Relaxed structures from a DFT study of these cases:
- a 2-atom Al cluster on Pt(111)
- a single Al adatom on Pt(111)
- a 3-atom Al cluster on Pt(111)
- a 4-atom Al cluster on Pt(111)
- a 5-atom Al cluster on Pt(111)
- a 6-atom Al cluster on Pt(111)

They can include metastable forms and reference structures, such as a clean host or a free molecule. Learned potentials proposed many of the starting structures, and made any amorphous part.

A slab (Al4Pt64), relaxed in r2SCAN+rVV10 with the first 32 atoms held:
68
Lattice="11.1036 0 0 5.5518 9.616 0 0 0 25.3" pbc="T T F"
Pt 1.388 0.801 2
Pt 4.164 0.801 2
Pt 6.94 0.801 2
Pt 9.716 0.801 2
Pt 2.776 3.205 2
Pt 5.552 3.205 2
Pt 8.328 3.205 2
Pt 11.104 3.205 2
Pt 4.164 5.609 2
Pt 6.94 5.609 2
Pt 9.716 5.609 2
Pt 12.492 5.609 2
Pt 5.552 8.013 2
Pt 8.328 8.013 2
Pt 11.104 8.013 2
Pt 13.879 8.013 2
Pt 2.776 1.603 4.266
Pt 5.552 1.603 4.266
Pt 8.328 1.603 4.266
Pt 11.104 1.603 4.266
Pt 4.164 4.007 4.266
Pt 6.94 4.007 4.266
Pt 9.716 4.007 4.266
Pt 12.492 4.007 4.266
Pt 5.552 6.411 4.266
Pt 8.328 6.411 4.266
Pt 11.104 6.411 4.266
Pt 13.879 6.411 4.266
Pt 6.94 8.815 4.266
Pt 9.716 8.815 4.266
Pt 12.492 8.815 4.266
Pt 15.267 8.815 4.266
Pt 0.009 0.012 6.515
Pt 2.766 0.011 6.516
Pt 4.163 2.409 6.515
Pt 6.944 2.413 6.522
Pt 9.717 2.417 6.521
Pt 12.48 2.415 6.537
Pt 8.331 4.808 6.549
Pt 4.165 7.202 6.522
Pt 6.94 7.205 6.516
Pt 9.715 7.197 6.526
Pt 12.491 7.198 6.522
Pt 11.101 9.61 6.497
Pt 13.885 9.614 6.5
Pt 5.547 4.803 6.551
Pt 11.106 4.811 6.564
Pt 13.873 4.81 6.554
Pt 4.184 0.765 8.797
Pt 6.938 0.768 8.804
Pt 9.703 0.782 8.802
Pt 8.341 8.04 8.795
Pt 11.108 8.03 8.812
Pt 13.869 8.043 8.805
Pt 5.542 8.051 8.797
Pt 1.383 0.748 8.894
Pt 5.561 3.118 8.862
Pt 8.316 3.124 8.874
Pt 2.807 3.162 8.851
Pt 11.04 3.228 8.886
Pt 4.157 5.67 8.892
Pt 6.943 5.671 8.869
Pt 9.749 5.662 8.915
Pt 12.459 5.662 8.922
Al 12.432 2.374 10.659
Al 5.574 4.72 10.689
Al 8.374 4.749 10.657
Al 13.844 4.796 10.713

A slab (Al4Pt64, net moment 1.4 μB), relaxed in r2SCAN+rVV10 with the first 32 atoms held:
68
Lattice="11.1036 0 0 5.5518 9.616 0 0 0 25.3" pbc="T T F"
Pt 1.388 0.801 2
Pt 4.164 0.801 2
Pt 6.94 0.801 2
Pt 9.716 0.801 2
Pt 2.776 3.205 2
Pt 5.552 3.205 2
Pt 8.328 3.205 2
Pt 11.104 3.205 2
Pt 4.164 5.609 2
Pt 6.94 5.609 2
Pt 9.716 5.609 2
Pt 12.492 5.609 2
Pt 5.552 8.013 2
Pt 8.328 8.013 2
Pt 11.104 8.013 2
Pt 13.879 8.013 2
Pt 2.776 1.603 4.266
Pt 5.552 1.603 4.266
Pt 8.328 1.603 4.266
Pt 11.104 1.603 4.266
Pt 4.164 4.007 4.266
Pt 6.94 4.007 4.266
Pt 9.716 4.007 4.266
Pt 12.492 4.007 4.266
Pt 5.552 6.411 4.266
Pt 8.328 6.411 4.266
Pt 11.104 6.411 4.266
Pt 13.879 6.411 4.266
Pt 6.94 8.815 4.266
Pt 9.716 8.815 4.266
Pt 12.492 8.815 4.266
Pt 15.267 8.815 4.266
Pt 2.779 0.002 6.509
Pt 1.395 2.414 6.515
Pt 4.163 2.414 6.515
Pt 6.94 2.405 6.5
Pt 9.721 2.405 6.5
Pt 5.537 4.821 6.533
Pt 8.331 4.813 6.5
Pt 11.123 4.82 6.533
Pt 6.934 7.213 6.515
Pt 9.727 7.214 6.515
Pt 5.55 9.612 6.515
Pt 11.112 9.611 6.515
Pt 13.882 9.598 6.533
Pt 13.882 4.822 6.554
Pt 12.504 7.208 6.555
Pt 15.26 7.209 6.554
Pt 1.39 0.807 8.8
Pt 4.171 0.806 8.798
Pt 6.941 0.833 8.802
Pt 9.724 0.834 8.802
Pt 5.579 3.192 8.802
Pt 8.332 3.209 8.797
Pt 11.086 3.192 8.802
Pt 6.971 5.602 8.802
Pt 9.695 5.602 8.802
Pt 8.333 8.014 8.8
Pt 2.78 3.125 8.852
Pt 4.215 5.587 8.921
Pt 12.45 5.586 8.92
Pt 5.631 8.06 8.851
Pt 11.035 8.058 8.852
Pt 13.885 8.07 8.921
Al 2.782 4.578 10.712
Al 4.375 7.335 10.712
Al 12.295 7.334 10.712
Al 13.889 6.418 12.55

A slab (Al4Pt64, net moment 1.9 μB), relaxed in r2SCAN+rVV10 with the first 32 atoms held:
68
Lattice="11.1036 0 0 5.5518 9.616 0 0 0 25.3" pbc="T T F"
Pt 1.388 0.801 2
Pt 4.164 0.801 2
Pt 6.94 0.801 2
Pt 9.716 0.801 2
Pt 2.776 3.205 2
Pt 5.552 3.205 2
Pt 8.328 3.205 2
Pt 11.104 3.205 2
Pt 4.164 5.609 2
Pt 6.94 5.609 2
Pt 9.716 5.609 2
Pt 12.492 5.609 2
Pt 5.552 8.013 2
Pt 8.328 8.013 2
Pt 11.104 8.013 2
Pt 13.879 8.013 2
Pt 2.776 1.603 4.266
Pt 5.552 1.603 4.266
Pt 8.328 1.603 4.266
Pt 11.104 1.603 4.266
Pt 4.164 4.007 4.266
Pt 6.94 4.007 4.266
Pt 9.716 4.007 4.266
Pt 12.492 4.007 4.266
Pt 5.552 6.411 4.266
Pt 8.328 6.411 4.266
Pt 11.104 6.411 4.266
Pt 13.879 6.411 4.266
Pt 6.94 8.815 4.266
Pt 9.716 8.815 4.266
Pt 12.492 8.815 4.266
Pt 15.267 8.815 4.266
Pt 2.767 0.014 6.542
Pt 5.544 0.005 6.503
Pt 8.335 0.005 6.504
Pt 11.109 0.013 6.543
Pt 4.146 2.403 6.542
Pt 6.939 2.406 6.504
Pt 9.729 2.404 6.543
Pt 5.546 4.805 6.51
Pt 8.332 4.806 6.51
Pt 11.11 4.794 6.542
Pt 13.869 4.795 6.542
Pt 4.164 7.211 6.504
Pt 6.939 7.218 6.51
Pt 9.714 7.212 6.503
Pt 12.491 7.204 6.503
Pt 12.489 2.403 6.575
Pt 6.937 0.795 8.791
Pt 5.57 3.213 8.801
Pt 8.299 3.214 8.802
Pt 4.178 5.623 8.801
Pt 6.934 5.607 8.793
Pt 9.691 5.624 8.8
Pt 5.544 7.986 8.802
Pt 8.327 7.986 8.8
Pt 11.106 8.017 8.789
Pt 13.871 8.016 8.791
Pt 1.384 0.748 8.933
Pt 4.221 0.764 8.874
Pt 9.652 0.766 8.876
Pt 2.813 3.228 8.929
Pt 11.054 3.231 8.933
Pt 12.486 5.679 8.874
Al 2.958 1.495 10.739
Al 10.915 1.495 10.741
Al 12.488 4.221 10.739
Al 12.489 2.405 12.608

A slab (Al4Pt64), relaxed in r2SCAN+rVV10 with the first 32 atoms held:
68
Lattice="11.1036 0 0 5.5518 9.616 0 0 0 25.3" pbc="T T F"
Pt 1.388 0.801 2
Pt 4.164 0.801 2
Pt 6.94 0.801 2
Pt 9.716 0.801 2
Pt 2.776 3.205 2
Pt 5.552 3.205 2
Pt 8.328 3.205 2
Pt 11.104 3.205 2
Pt 4.164 5.609 2
Pt 6.94 5.609 2
Pt 9.716 5.609 2
Pt 12.492 5.609 2
Pt 5.552 8.013 2
Pt 8.328 8.013 2
Pt 11.104 8.013 2
Pt 13.879 8.013 2
Pt 2.776 1.603 4.266
Pt 5.552 1.603 4.266
Pt 8.328 1.603 4.266
Pt 11.104 1.603 4.266
Pt 4.164 4.007 4.266
Pt 6.94 4.007 4.266
Pt 9.716 4.007 4.266
Pt 12.492 4.007 4.266
Pt 5.552 6.411 4.266
Pt 8.328 6.411 4.266
Pt 11.104 6.411 4.266
Pt 13.879 6.411 4.266
Pt 6.94 8.815 4.266
Pt 9.716 8.815 4.266
Pt 12.492 8.815 4.266
Pt 15.267 8.815 4.266
Pt 2.8 0.003 6.521
Pt 5.583 0.02 6.512
Pt 1.419 2.419 6.516
Pt 4.176 2.428 6.522
Pt 6.968 2.386 6.514
Pt 9.745 2.408 6.493
Pt 2.795 4.811 6.535
Pt 5.565 4.83 6.525
Pt 8.332 4.828 6.508
Pt 11.113 4.829 6.505
Pt 9.722 7.235 6.513
Pt 12.513 7.209 6.526
Pt 5.581 9.612 6.534
Pt 4.178 7.233 6.612
Pt 6.939 7.231 6.566
Pt 13.912 9.589 6.587
Al 13.762 7.894 8.608
Pt 4.249 0.827 8.792
Pt 1.455 0.852 8.795
Pt 9.817 0.968 8.782
Pt 5.628 3.178 8.788
Pt 8.376 3.24 8.787
Pt 11.15 3.256 8.784
Pt 9.753 5.65 8.803
Pt 11.152 8.05 8.79
Pt 7.02 0.79 8.868
Pt 2.838 3.168 8.896
Pt 4.213 5.604 8.867
Pt 6.987 5.552 8.862
Pt 12.457 5.645 8.861
Pt 8.428 8.09 8.867
Pt 5.588 8.098 8.966
Pt 14.366 9.026 10.578
Al 13.82 4.797 10.65
Al 7.206 7.146 10.659
Al 4.45 6.989 10.883

A slab (Al4Pt64), relaxed in RPBE with the first 32 atoms held:
68
Lattice="11.2939 0 0 5.6469 9.7808 0 0 0 25.7336" pbc="T T F"
Pt 1.412 0.815 2.034
Pt 4.235 0.815 2.034
Pt 7.059 0.815 2.034
Pt 9.883 0.815 2.034
Pt 2.824 3.26 2.034
Pt 5.647 3.26 2.034
Pt 8.471 3.26 2.034
Pt 11.294 3.26 2.034
Pt 4.235 5.705 2.034
Pt 7.059 5.705 2.034
Pt 9.883 5.705 2.034
Pt 12.706 5.705 2.034
Pt 5.647 8.15 2.034
Pt 8.471 8.15 2.034
Pt 11.294 8.15 2.034
Pt 14.117 8.15 2.034
Pt 2.824 1.631 4.339
Pt 5.647 1.631 4.339
Pt 8.471 1.631 4.339
Pt 11.294 1.631 4.339
Pt 4.235 4.076 4.339
Pt 7.059 4.076 4.339
Pt 9.883 4.076 4.339
Pt 12.706 4.076 4.339
Pt 5.647 6.521 4.339
Pt 8.471 6.521 4.339
Pt 11.294 6.521 4.339
Pt 14.117 6.521 4.339
Pt 7.059 8.966 4.339
Pt 9.883 8.966 4.339
Pt 12.706 8.966 4.339
Pt 15.529 8.966 4.339
Pt 2.814 0.007 6.644
Pt 7.064 2.447 6.605
Pt 9.896 2.438 6.624
Pt 4.226 2.451 6.63
Pt 5.647 4.895 6.628
Pt 8.486 4.897 6.631
Pt 7.048 7.342 6.645
Pt 9.884 7.324 6.636
Pt 12.717 7.331 6.638
Pt 11.29 9.777 6.61
Pt 14.127 9.774 6.62
Pt 1.417 2.445 6.67
Pt 2.823 4.889 6.663
Pt 11.3 4.886 6.654
Pt 4.241 7.337 6.662
Pt 5.662 9.776 6.661
Pt 8.445 3.246 8.949
Pt 4.272 0.795 8.957
Pt 7.058 0.825 8.954
Pt 9.857 0.8 8.957
Pt 2.915 3.219 9.04
Pt 5.7 3.232 8.952
Pt 11.223 3.214 9.016
Pt 4.304 5.677 9.027
Pt 7.087 5.691 8.954
Pt 12.691 5.785 9.006
Pt 8.487 8.153 8.964
Pt 11.277 8.19 8.957
Pt 14.07 8.211 9.029
Pt 1.432 0.764 9.077
Pt 9.832 5.739 9.057
Pt 5.705 8.167 9.069
Al 15.516 7.404 10.846
Al 1.416 2.418 10.869
Al 11.247 4.909 10.854
Al 14.116 4.923 10.903

A slab (Al4Pt64), relaxed in PBEsol with the first 32 atoms held:
68
Lattice="11.0829 0 0 5.5415 9.5981 0 0 0 25.2529" pbc="T T F"
Pt 1.386 0.799 1.996
Pt 4.156 0.799 1.996
Pt 6.927 0.799 1.996
Pt 9.698 0.799 1.996
Pt 2.771 3.199 1.996
Pt 5.542 3.199 1.996
Pt 8.312 3.199 1.996
Pt 11.083 3.199 1.996
Pt 4.156 5.599 1.996
Pt 6.927 5.599 1.996
Pt 9.698 5.599 1.996
Pt 12.469 5.599 1.996
Pt 5.542 7.998 1.996
Pt 8.312 7.998 1.996
Pt 11.083 7.998 1.996
Pt 13.853 7.998 1.996
Pt 2.771 1.6 4.258
Pt 5.542 1.6 4.258
Pt 8.312 1.6 4.258
Pt 11.083 1.6 4.258
Pt 4.156 4 4.258
Pt 6.927 4 4.258
Pt 9.698 4 4.258
Pt 12.469 4 4.258
Pt 5.542 6.399 4.258
Pt 8.312 6.399 4.258
Pt 11.083 6.399 4.258
Pt 13.853 6.399 4.258
Pt 6.927 8.799 4.258
Pt 9.698 8.799 4.258
Pt 12.469 8.799 4.258
Pt 15.239 8.799 4.258
Pt 2.761 0.004 6.512
Pt 1.388 2.398 6.535
Pt 4.148 2.402 6.502
Pt 6.929 2.399 6.482
Pt 9.705 2.393 6.499
Pt 5.54 4.801 6.5
Pt 8.322 4.801 6.503
Pt 11.085 4.794 6.522
Pt 13.851 4.797 6.531
Pt 4.156 7.198 6.527
Pt 6.917 7.201 6.513
Pt 9.697 7.188 6.506
Pt 12.473 7.195 6.508
Pt 5.548 9.595 6.526
Pt 11.079 9.595 6.486
Pt 13.86 9.593 6.494
Pt 4.182 0.779 8.778
Pt 6.92 0.808 8.775
Pt 9.67 0.783 8.786
Pt 5.583 3.173 8.775
Pt 8.284 3.185 8.774
Pt 11.012 3.154 8.834
Pt 4.216 5.569 8.842
Pt 6.945 5.585 8.777
Pt 12.451 5.671 8.824
Pt 8.322 7.998 8.784
Pt 11.059 8.031 8.78
Pt 13.799 8.053 8.835
Pt 1.399 0.745 8.877
Pt 2.848 3.157 8.853
Pt 9.641 5.629 8.86
Pt 5.592 8.012 8.867
Al 15.222 7.275 10.639
Al 1.382 2.356 10.669
Al 11.024 4.82 10.655
Al 13.85 4.825 10.704

A slab (Al4Pt64), relaxed in RPBE with the first 32 atoms held:
68
Lattice="11.2939 0 0 5.6469 9.7808 0 0 0 25.7336" pbc="T T F"
Pt 1.412 0.815 2.034
Pt 4.235 0.815 2.034
Pt 7.059 0.815 2.034
Pt 9.883 0.815 2.034
Pt 2.824 3.26 2.034
Pt 5.647 3.26 2.034
Pt 8.471 3.26 2.034
Pt 11.294 3.26 2.034
Pt 4.235 5.705 2.034
Pt 7.059 5.705 2.034
Pt 9.883 5.705 2.034
Pt 12.706 5.705 2.034
Pt 5.647 8.15 2.034
Pt 8.471 8.15 2.034
Pt 11.294 8.15 2.034
Pt 14.117 8.15 2.034
Pt 2.824 1.631 4.339
Pt 5.647 1.631 4.339
Pt 8.471 1.631 4.339
Pt 11.294 1.631 4.339
Pt 4.235 4.076 4.339
Pt 7.059 4.076 4.339
Pt 9.883 4.076 4.339
Pt 12.706 4.076 4.339
Pt 5.647 6.521 4.339
Pt 8.471 6.521 4.339
Pt 11.294 6.521 4.339
Pt 14.117 6.521 4.339
Pt 7.059 8.966 4.339
Pt 9.883 8.966 4.339
Pt 12.706 8.966 4.339
Pt 15.529 8.966 4.339
Pt 2.822 0 6.615
Pt 7.053 2.443 6.606
Pt 9.885 2.443 6.606
Pt 1.416 2.454 6.625
Pt 4.227 2.454 6.625
Pt 5.63 4.899 6.637
Pt 8.469 4.895 6.606
Pt 11.308 4.899 6.638
Pt 7.046 7.336 6.625
Pt 9.892 7.336 6.624
Pt 5.64 9.77 6.625
Pt 11.297 9.771 6.625
Pt 14.116 9.763 6.638
Pt 14.116 4.903 6.662
Pt 12.715 7.329 6.662
Pt 15.517 7.329 6.662
Pt 1.408 0.814 8.942
Pt 4.233 0.814 8.943
Pt 7.049 0.845 8.944
Pt 9.885 0.844 8.944
Pt 5.667 3.239 8.944
Pt 11.268 3.239 8.944
Pt 8.467 3.259 8.935
Pt 7.085 5.694 8.944
Pt 9.85 5.695 8.943
Pt 8.467 8.149 8.942
Pt 2.821 3.177 9.015
Pt 5.716 8.191 9.015
Pt 11.219 8.192 9.014
Pt 4.288 5.672 9.063
Pt 12.648 5.673 9.063
Pt 14.114 8.214 9.063
Al 2.82 4.694 10.884
Al 4.401 7.432 10.883
Al 12.532 7.434 10.884
Al 14.111 6.52 12.805

A slab (Al4Pt64), relaxed in PBEsol with the first 32 atoms held:
68
Lattice="11.0829 0 0 5.5415 9.5981 0 0 0 25.2529" pbc="T T F"
Pt 1.386 0.799 1.996
Pt 4.156 0.799 1.996
Pt 6.927 0.799 1.996
Pt 9.698 0.799 1.996
Pt 2.771 3.199 1.996
Pt 5.542 3.199 1.996
Pt 8.312 3.199 1.996
Pt 11.083 3.199 1.996
Pt 4.156 5.599 1.996
Pt 6.927 5.599 1.996
Pt 9.698 5.599 1.996
Pt 12.469 5.599 1.996
Pt 5.542 7.998 1.996
Pt 8.312 7.998 1.996
Pt 11.083 7.998 1.996
Pt 13.853 7.998 1.996
Pt 2.771 1.6 4.258
Pt 5.542 1.6 4.258
Pt 8.312 1.6 4.258
Pt 11.083 1.6 4.258
Pt 4.156 4 4.258
Pt 6.927 4 4.258
Pt 9.698 4 4.258
Pt 12.469 4 4.258
Pt 5.542 6.399 4.258
Pt 8.312 6.399 4.258
Pt 11.083 6.399 4.258
Pt 13.853 6.399 4.258
Pt 6.927 8.799 4.258
Pt 9.698 8.799 4.258
Pt 12.469 8.799 4.258
Pt 15.239 8.799 4.258
Pt 2.769 0 6.496
Pt 4.153 2.406 6.5
Pt 6.924 2.398 6.489
Pt 9.697 2.398 6.489
Pt 12.468 2.406 6.5
Pt 5.528 4.805 6.516
Pt 8.31 4.8 6.489
Pt 11.092 4.805 6.516
Pt 13.852 4.808 6.533
Pt 6.918 7.196 6.5
Pt 9.702 7.196 6.5
Pt 12.475 7.193 6.533
Pt 15.228 7.193 6.532
Pt 11.086 9.593 6.5
Pt 13.852 9.584 6.517
Pt 16.617 9.593 6.5
Pt 1.38 0.799 8.774
Pt 4.154 0.799 8.774
Pt 6.919 0.825 8.779
Pt 9.698 0.825 8.779
Pt 2.767 3.116 8.818
Pt 5.559 3.181 8.779
Pt 8.309 3.198 8.772
Pt 11.059 3.181 8.779
Pt 6.948 5.588 8.779
Pt 9.669 5.588 8.779
Pt 5.608 8.038 8.817
Pt 8.308 7.996 8.774
Pt 11.008 8.038 8.818
Pt 4.199 5.571 8.877
Pt 12.418 5.571 8.877
Pt 13.85 8.05 8.877
Al 2.767 4.574 10.691
Al 4.346 7.309 10.691
Al 12.271 7.309 10.691
Al 13.849 6.398 12.563

A slab (Al5Pt64), relaxed in r2SCAN+rVV10 with the first 32 atoms held:
69
Lattice="11.1036 0 0 5.5518 9.616 0 0 0 25.3" pbc="T T F"
Pt 1.388 0.801 2
Pt 4.164 0.801 2
Pt 6.94 0.801 2
Pt 9.716 0.801 2
Pt 2.776 3.205 2
Pt 5.552 3.205 2
Pt 8.328 3.205 2
Pt 11.104 3.205 2
Pt 4.164 5.609 2
Pt 6.94 5.609 2
Pt 9.716 5.609 2
Pt 12.492 5.609 2
Pt 5.552 8.013 2
Pt 8.328 8.013 2
Pt 11.104 8.013 2
Pt 13.879 8.013 2
Pt 2.776 1.603 4.266
Pt 5.552 1.603 4.266
Pt 8.328 1.603 4.266
Pt 11.104 1.603 4.266
Pt 4.164 4.007 4.266
Pt 6.94 4.007 4.266
Pt 9.716 4.007 4.266
Pt 12.492 4.007 4.266
Pt 5.552 6.411 4.266
Pt 8.328 6.411 4.266
Pt 11.104 6.411 4.266
Pt 13.879 6.411 4.266
Pt 6.94 8.815 4.266
Pt 9.716 8.815 4.266
Pt 12.492 8.815 4.266
Pt 15.267 8.815 4.266
Pt 2.766 0.014 6.508
Pt 5.549 0.018 6.516
Pt 8.32 0.006 6.539
Pt 11.096 0.002 6.538
Pt 9.704 2.404 6.54
Pt 12.487 2.41 6.548
Pt 8.309 4.799 6.516
Pt 11.099 4.803 6.51
Pt 6.922 7.21 6.508
Pt 9.706 7.216 6.49
Pt 12.492 7.214 6.51
Pt 15.258 7.209 6.547
Pt 4.159 2.421 6.553
Pt 6.93 2.408 6.564
Pt 2.782 4.802 6.553
Pt 5.533 4.8 6.553
Pt 4.126 0.781 8.81
Pt 9.755 0.774 8.842
Pt 6.934 5.645 8.809
Pt 12.455 5.625 8.803
Pt 9.697 5.662 8.796
Pt 8.325 8.01 8.808
Pt 11.044 7.996 8.796
Pt 1.41 0.751 8.881
Pt 6.851 0.758 8.888
Pt 2.797 3.229 8.929
Pt 5.505 3.228 8.941
Pt 8.318 3.296 8.889
Pt 11.097 3.273 8.87
Pt 4.15 5.573 8.928
Pt 5.603 8.012 8.879
Pt 13.813 7.979 8.868
Al 1.411 2.367 10.684
Al 6.911 2.415 10.706
Al 9.732 2.402 10.725
Al 4.203 7.206 10.682
Al 13.883 9.596 10.724

A slab (Al5Pt64, net moment 2 μB), relaxed in r2SCAN+rVV10 with the first 32 atoms held:
69
Lattice="11.1036 0 0 5.5518 9.616 0 0 0 25.3" pbc="T T F"
Pt 1.388 0.801 2
Pt 4.164 0.801 2
Pt 6.94 0.801 2
Pt 9.716 0.801 2
Pt 2.776 3.205 2
Pt 5.552 3.205 2
Pt 8.328 3.205 2
Pt 11.104 3.205 2
Pt 4.164 5.609 2
Pt 6.94 5.609 2
Pt 9.716 5.609 2
Pt 12.492 5.609 2
Pt 5.552 8.013 2
Pt 8.328 8.013 2
Pt 11.104 8.013 2
Pt 13.879 8.013 2
Pt 2.776 1.603 4.266
Pt 5.552 1.603 4.266
Pt 8.328 1.603 4.266
Pt 11.104 1.603 4.266
Pt 4.164 4.007 4.266
Pt 6.94 4.007 4.266
Pt 9.716 4.007 4.266
Pt 12.492 4.007 4.266
Pt 5.552 6.411 4.266
Pt 8.328 6.411 4.266
Pt 11.104 6.411 4.266
Pt 13.879 6.411 4.266
Pt 6.94 8.815 4.266
Pt 9.716 8.815 4.266
Pt 12.492 8.815 4.266
Pt 15.267 8.815 4.266
Pt 4.161 2.403 6.499
Pt 6.944 2.403 6.495
Pt 9.721 2.41 6.512
Pt 12.484 2.413 6.513
Pt 5.548 4.817 6.508
Pt 8.337 4.819 6.526
Pt 11.105 4.818 6.544
Pt 13.872 4.821 6.539
Pt 6.943 7.217 6.53
Pt 9.724 7.207 6.548
Pt 15.263 7.21 6.546
Pt 5.55 9.608 6.519
Pt 8.331 9.61 6.516
Pt 11.105 9.6 6.525
Pt 13.878 9.598 6.529
Pt 12.488 7.206 6.561
Pt 1.4 0.816 8.805
Pt 4.164 0.832 8.803
Pt 6.937 0.839 8.804
Pt 9.711 0.823 8.798
Pt 2.791 3.172 8.804
Pt 5.559 3.19 8.799
Pt 8.305 3.188 8.802
Pt 6.922 5.591 8.809
Pt 11.102 3.13 8.865
Pt 4.183 5.527 8.87
Pt 9.664 5.58 8.899
Pt 12.518 5.566 8.903
Pt 5.602 8.056 8.867
Pt 8.285 8.058 8.865
Pt 11.092 8.075 8.903
Pt 13.9 8.067 8.911
Al 4.322 7.143 10.649
Al 11.074 4.61 10.723
Al 9.539 7.283 10.728
Al 12.529 7.267 10.762
Al 10.995 6.334 12.669

A slab (Al5Pt64, net moment 0.5 μB), relaxed in r2SCAN+rVV10 with the first 32 atoms held:
69
Lattice="11.1036 0 0 5.5518 9.616 0 0 0 25.3" pbc="T T F"
Pt 1.388 0.801 2
Pt 4.164 0.801 2
Pt 6.94 0.801 2
Pt 9.716 0.801 2
Pt 2.776 3.205 2
Pt 5.552 3.205 2
Pt 8.328 3.205 2
Pt 11.104 3.205 2
Pt 4.164 5.609 2
Pt 6.94 5.609 2
Pt 9.716 5.609 2
Pt 12.492 5.609 2
Pt 5.552 8.013 2
Pt 8.328 8.013 2
Pt 11.104 8.013 2
Pt 13.879 8.013 2
Pt 2.776 1.603 4.266
Pt 5.552 1.603 4.266
Pt 8.328 1.603 4.266
Pt 11.104 1.603 4.266
Pt 4.164 4.007 4.266
Pt 6.94 4.007 4.266
Pt 9.716 4.007 4.266
Pt 12.492 4.007 4.266
Pt 5.552 6.411 4.266
Pt 8.328 6.411 4.266
Pt 11.104 6.411 4.266
Pt 13.879 6.411 4.266
Pt 6.94 8.815 4.266
Pt 9.716 8.815 4.266
Pt 12.492 8.815 4.266
Pt 15.267 8.815 4.266
Pt 5.556 0.004 6.538
Pt 8.326 0.005 6.543
Pt 11.097 0.002 6.535
Pt 4.17 2.389 6.534
Pt 12.482 2.391 6.542
Pt 2.773 4.79 6.511
Pt 5.554 4.788 6.509
Pt 8.333 4.787 6.536
Pt 11.095 4.785 6.537
Pt 4.161 7.205 6.502
Pt 6.937 7.202 6.498
Pt 9.715 7.193 6.505
Pt 12.491 7.204 6.502
Pt 8.325 9.614 6.506
Pt 6.943 2.393 6.565
Pt 9.713 2.39 6.571
Pt 2.781 3.201 8.815
Pt 4.162 5.595 8.794
Pt 6.916 5.61 8.799
Pt 12.51 5.602 8.802
Pt 5.551 7.96 8.798
Pt 8.321 7.985 8.789
Pt 11.098 7.96 8.793
Pt 13.875 7.959 8.8
Pt 1.427 0.735 8.878
Pt 4.121 0.734 8.88
Pt 6.917 0.727 8.939
Pt 9.722 0.714 8.918
Pt 5.531 3.244 8.88
Pt 8.309 3.224 8.907
Pt 11.151 3.212 8.915
Pt 9.708 5.651 8.879
Al 11.277 1.51 10.746
Al 5.39 1.648 10.676
Al 9.744 4.177 10.746
Al 8.293 1.54 10.783
Al 9.829 2.457 12.696

A slab (Al5Pt64), relaxed in RPBE with the first 32 atoms held:
69
Lattice="11.2939 0 0 5.6469 9.7808 0 0 0 25.7336" pbc="T T F"
Pt 1.412 0.815 2.034
Pt 4.235 0.815 2.034
Pt 7.059 0.815 2.034
Pt 9.883 0.815 2.034
Pt 2.824 3.26 2.034
Pt 5.647 3.26 2.034
Pt 8.471 3.26 2.034
Pt 11.294 3.26 2.034
Pt 4.235 5.705 2.034
Pt 7.059 5.705 2.034
Pt 9.883 5.705 2.034
Pt 12.706 5.705 2.034
Pt 5.647 8.15 2.034
Pt 8.471 8.15 2.034
Pt 11.294 8.15 2.034
Pt 14.117 8.15 2.034
Pt 2.824 1.631 4.339
Pt 5.647 1.631 4.339
Pt 8.471 1.631 4.339
Pt 11.294 1.631 4.339
Pt 4.235 4.076 4.339
Pt 7.059 4.076 4.339
Pt 9.883 4.076 4.339
Pt 12.706 4.076 4.339
Pt 5.647 6.521 4.339
Pt 8.471 6.521 4.339
Pt 11.294 6.521 4.339
Pt 14.117 6.521 4.339
Pt 7.059 8.966 4.339
Pt 9.883 8.966 4.339
Pt 12.706 8.966 4.339
Pt 15.529 8.966 4.339
Pt 2.817 0.016 6.614
Pt 5.647 0.02 6.623
Pt 8.466 0.009 6.647
Pt 11.29 0.003 6.643
Pt 9.873 2.445 6.647
Pt 8.453 4.88 6.623
Pt 11.292 4.886 6.616
Pt 7.042 7.333 6.614
Pt 9.874 7.34 6.593
Pt 12.709 7.34 6.616
Pt 7.051 2.45 6.671
Pt 4.234 2.463 6.662
Pt 12.703 2.452 6.653
Pt 2.832 4.886 6.661
Pt 5.631 4.883 6.662
Pt 15.522 7.334 6.653
Pt 12.673 5.724 8.943
Pt 9.867 5.764 8.935
Pt 8.473 8.148 8.946
Pt 11.236 8.134 8.936
Pt 1.443 0.762 9.024
Pt 4.201 0.797 8.954
Pt 6.97 0.769 9.04
Pt 9.932 0.785 8.986
Pt 11.287 3.335 9.018
Pt 8.465 3.359 9.04
Pt 7.056 5.743 8.954
Pt 5.707 8.149 9.024
Pt 14.049 8.118 9.018
Pt 2.848 3.286 9.08
Pt 5.605 3.284 9.095
Pt 4.225 5.67 9.08
Al 1.43 2.404 10.855
Al 9.902 2.438 10.896
Al 7.042 2.454 10.884
Al 4.279 7.339 10.855
Al 14.133 9.767 10.896
